Relaxed structures from a DFT study of the gas-phase insertion NbBr5 + SiH2 → Nb(SiH2Br)Br4

They can include metastable forms and fragments. Learned potentials proposed many of the starting structures.

A free molecule (5 Br, 2 H, 1 Nb and 1 Si atoms, singlet), relaxed in ωB97X-D3(BJ):
9
pbc="F F F"
Nb 0.134 -0.466 0.951
Br -1.958 -1.471 0.172
Br 1.173 -2.573 1.415
Br 2.258 0.713 0.645
Br -0.633 0.569 3.006
Si -0.039 0.385 -1.442
H 1.103 0.981 -2.168
H -1.039 -0.118 -2.408
Br -0.999 1.979 -0.17

The reactants' complex (5 Br, 2 H, 1 Nb and 1 Si atoms, singlet), relaxed in ωB97X-D3(BJ):
9
pbc="F F F"
Nb 0.727 0.324 0.424
Br 0.855 2.688 0.806
Br -0.006 -2.076 -0.445
Br -1.017 0.055 2.095
Br 2.549 -0.725 1.584
Br 1.792 0.539 -1.767
Si -1.572 -0.622 -1.557
H -0.781 0.586 -0.736
H -2.547 -0.769 -0.403
